Relaxed surfaces of LaCa3Fe8As8 (P4/mmm)

Miller indices refer to the conventional cell with roughly a = 5.5 Å, c = 12.2 Å. A slab's termination, or an adsorbate's site, needn't be the most stable one. Unless it was free, the lattice is the bulk crystal's, which may come from another functional.

A (001) slab with OH added as an adsorbate (As32Ca12Fe32HLa4O), relaxed in r2SCAN with the first 44 atoms held:
82
Lattice="-11.2543 0 0 -5.6272 -10.8296 0 0 0 27.8812" pbc="T T F"
Ca -8.441 -5.415 7.182
Ca -2.813 -5.415 7.182
Ca -8.441 0 7.182
Ca -2.813 0 7.182
As -14.069 -8.122 8.146
As -8.442 -8.122 8.146
As -11.255 -5.415 8.124
As -5.628 -5.415 8.124
As -8.442 -2.707 8.146
As -2.815 -2.707 8.146
As -5.628 0 8.124
As -0.001 0 8.124
Fe -15.493 -9.482 9.611
Fe -12.645 -9.479 9.61
Fe -9.865 -9.482 9.611
Fe -7.018 -9.479 9.61
Fe -12.645 -6.765 9.61
Fe -9.865 -6.763 9.611
Fe -7.018 -6.765 9.61
Fe -4.238 -6.763 9.611
Fe -12.645 -4.064 9.61
Fe -9.865 -4.067 9.611
Fe -7.018 -4.064 9.61
Fe -4.238 -4.067 9.611
Fe -7.018 -1.351 9.61
Fe -1.391 -1.351 9.61
Fe -9.865 -1.348 9.611
Fe -4.238 -1.348 9.611
As -11.254 -8.122 11.048
As -5.627 -8.122 11.048
As -11.254 -2.707 11.048
As -5.627 -2.707 11.048
As -8.441 -5.415 11.067
As -2.814 -5.415 11.067
As -8.441 0 11.067
As -2.814 0 11.067
Ca -14.068 -8.122 12.691
Ca -8.441 -8.122 12.691
La -11.254 -5.415 12.691
La -5.627 -5.415 12.691
Ca -8.441 -2.707 12.691
Ca -2.814 -2.707 12.691
La -5.627 0 12.691
La 0 0 12.691
As -11.253 -8.121 14.317
As -5.626 -8.124 14.317
As -8.44 -5.408 14.314
As -2.813 -5.408 14.314
As -11.254 -2.707 14.314
As -5.626 -2.707 14.321
As -8.44 -0.007 14.314
As -2.813 -0.007 14.314
Fe -15.459 -9.491 15.758
Fe -12.673 -9.492 15.756
Fe -9.834 -9.492 15.756
Fe -7.048 -9.491 15.757
Fe -12.675 -6.753 15.757
Fe -9.832 -6.753 15.758
Fe -7.046 -6.753 15.756
Fe -4.207 -6.753 15.756
Fe -12.672 -4.073 15.759
Fe -9.835 -4.073 15.759
Fe -7.038 -4.073 15.777
Fe -4.214 -4.073 15.777
Fe -9.835 -1.342 15.759
Fe -7.038 -1.342 15.777
Fe -4.214 -1.342 15.777
Fe -1.418 -1.342 15.759
As -14.067 -8.122 17.208
As -8.44 -8.122 17.208
As -5.626 -5.41 17.237
As -8.444 -2.707 17.202
As -2.809 -2.707 17.202
As -5.626 -0.005 17.237
As -5.626 -10.825 17.251
As -11.254 -5.419 17.251
Ca -11.253 -8.141 18.206
Ca -5.626 -8.103 18.206
Ca -11.253 -2.707 18.221
Ca -5.629 -2.707 18.626
O -5.637 -2.707 20.647
H -5.646 -2.707 21.6

A (001) slab with OH added as an adsorbate (As32Ca12Fe32HLa4O), relaxed in r2SCAN with the first 44 atoms held:
82
Lattice="-11.2543 0 0 -5.6272 -10.8296 0 0 0 27.8812" pbc="T T F"
Ca -8.441 -5.415 7.182
Ca -2.813 -5.415 7.182
Ca -8.441 0 7.182
Ca -2.813 0 7.182
As -14.069 -8.122 8.146
As -8.442 -8.122 8.146
As -11.255 -5.415 8.124
As -5.628 -5.415 8.124
As -8.442 -2.707 8.146
As -2.815 -2.707 8.146
As -5.628 0 8.124
As -0.001 0 8.124
Fe -15.493 -9.482 9.611
Fe -12.645 -9.479 9.61
Fe -9.865 -9.482 9.611
Fe -7.018 -9.479 9.61
Fe -12.645 -6.765 9.61
Fe -9.865 -6.763 9.611
Fe -7.018 -6.765 9.61
Fe -4.238 -6.763 9.611
Fe -12.645 -4.064 9.61
Fe -9.865 -4.067 9.611
Fe -7.018 -4.064 9.61
Fe -4.238 -4.067 9.611
Fe -7.018 -1.351 9.61
Fe -1.391 -1.351 9.61
Fe -9.865 -1.348 9.611
Fe -4.238 -1.348 9.611
As -11.254 -8.122 11.048
As -5.627 -8.122 11.048
As -11.254 -2.707 11.048
As -5.627 -2.707 11.048
As -8.441 -5.415 11.067
As -2.814 -5.415 11.067
As -8.441 0 11.067
As -2.814 0 11.067
Ca -14.068 -8.122 12.691
Ca -8.441 -8.122 12.691
La -11.254 -5.415 12.691
La -5.627 -5.415 12.691
Ca -8.441 -2.707 12.691
Ca -2.814 -2.707 12.691
La -5.627 0 12.691
La 0 0 12.691
As -11.244 -8.213 14.24
As -11.245 -2.614 14.238
As -8.341 -5.413 14.276
As -2.897 -5.413 14.274
As -8.433 -10.825 14.366
As -5.617 -8.138 14.372
As -5.618 -2.689 14.371
As -8.433 0 14.366
Fe -12.745 -6.875 15.561
Fe -9.742 -6.876 15.563
Fe -12.747 -3.949 15.559
Fe -9.741 -3.947 15.562
Fe -15.443 -9.487 15.841
Fe -12.642 -9.495 15.82
Fe -9.846 -9.491 15.822
Fe -7.045 -9.486 15.843
Fe -4.213 -6.75 15.825
Fe -7.021 -6.75 15.825
Fe -7.021 -4.076 15.825
Fe -4.213 -4.076 15.825
Fe -9.847 -1.335 15.82
Fe -7.044 -1.34 15.841
Fe -4.189 -1.339 15.839
Fe -1.388 -1.33 15.818
As -11.244 -5.41 16.625
As -11.243 -10.761 17.345
As -14.007 -8.08 17.252
As -8.478 -8.078 17.256
As -5.617 -5.413 17.339
As -8.478 -2.745 17.256
As -2.753 -2.745 17.252
As -11.243 -0.067 17.345
Ca -5.615 -8.165 18.224
Ca -5.615 -2.662 18.224
Ca -11.244 -7.383 18.512
Ca -11.244 -3.435 18.513
O -11.244 -5.41 19.753
H -11.247 -5.41 20.714

A (001) slab with H2O added as an adsorbate (As32Ca12Fe32H2La4O), relaxed in r2SCAN with the first 44 atoms held:
83
Lattice="-11.2543 0 0 -5.6272 -10.8296 0 0 0 27.8812" pbc="T T F"
Ca -8.441 -5.415 7.182
Ca -2.813 -5.415 7.182
Ca -8.441 0 7.182
Ca -2.813 0 7.182
As -14.069 -8.122 8.146
As -8.442 -8.122 8.146
As -11.255 -5.415 8.124
As -5.628 -5.415 8.124
As -8.442 -2.707 8.146
As -2.815 -2.707 8.146
As -5.628 0 8.124
As -0.001 0 8.124
Fe -15.493 -9.482 9.611
Fe -12.645 -9.479 9.61
Fe -9.865 -9.482 9.611
Fe -7.018 -9.479 9.61
Fe -12.645 -6.765 9.61
Fe -9.865 -6.763 9.611
Fe -7.018 -6.765 9.61
Fe -4.238 -6.763 9.611
Fe -12.645 -4.064 9.61
Fe -9.865 -4.067 9.611
Fe -7.018 -4.064 9.61
Fe -4.238 -4.067 9.611
Fe -7.018 -1.351 9.61
Fe -1.391 -1.351 9.61
Fe -9.865 -1.348 9.611
Fe -4.238 -1.348 9.611
As -11.254 -8.122 11.048
As -5.627 -8.122 11.048
As -11.254 -2.707 11.048
As -5.627 -2.707 11.048
As -8.441 -5.415 11.067
As -2.814 -5.415 11.067
As -8.441 0 11.067
As -2.814 0 11.067
Ca -14.068 -8.122 12.691
Ca -8.441 -8.122 12.691
La -11.254 -5.415 12.691
La -5.627 -5.415 12.691
Ca -8.441 -2.707 12.691
Ca -2.814 -2.707 12.691
La -5.627 0 12.691
La 0 0 12.691
As -11.251 -8.124 14.329
As -5.625 -8.122 14.326
As -14.061 -5.409 14.32
As -8.443 -5.418 14.316
As -11.261 -2.706 14.336
As -5.631 -2.706 14.323
As -8.444 0 14.321
As -2.807 -0.004 14.325
Fe -15.456 -9.484 15.765
Fe -12.675 -9.492 15.765
Fe -9.829 -9.492 15.768
Fe -7.048 -9.487 15.766
Fe -12.671 -6.751 15.764
Fe -9.83 -6.757 15.767
Fe -7.05 -6.755 15.762
Fe -4.201 -6.751 15.759
Fe -12.675 -4.075 15.784
Fe -9.837 -4.083 15.764
Fe -7.051 -4.078 15.756
Fe -4.212 -4.079 15.754
Fe -9.835 -1.338 15.77
Fe -7.05 -1.337 15.762
Fe -4.212 -1.335 15.759
Fe -1.423 -1.343 15.785
As -14.063 -8.118 17.219
As -8.437 -8.122 17.227
As -5.629 -5.413 17.25
As -8.439 -2.711 17.212
As -2.836 -2.714 17.22
As -5.621 -10.818 17.26
As -11.25 -5.42 17.261
As -5.627 -0.001 17.261
Ca -11.253 -8.123 18.194
Ca -5.617 -8.106 18.187
Ca -5.647 -2.713 18.187
Ca -11.219 -2.727 18.273
H -2.109 -1.827 19.538
H -1.072 -0.716 19.573
O -1.274 -1.579 19.984
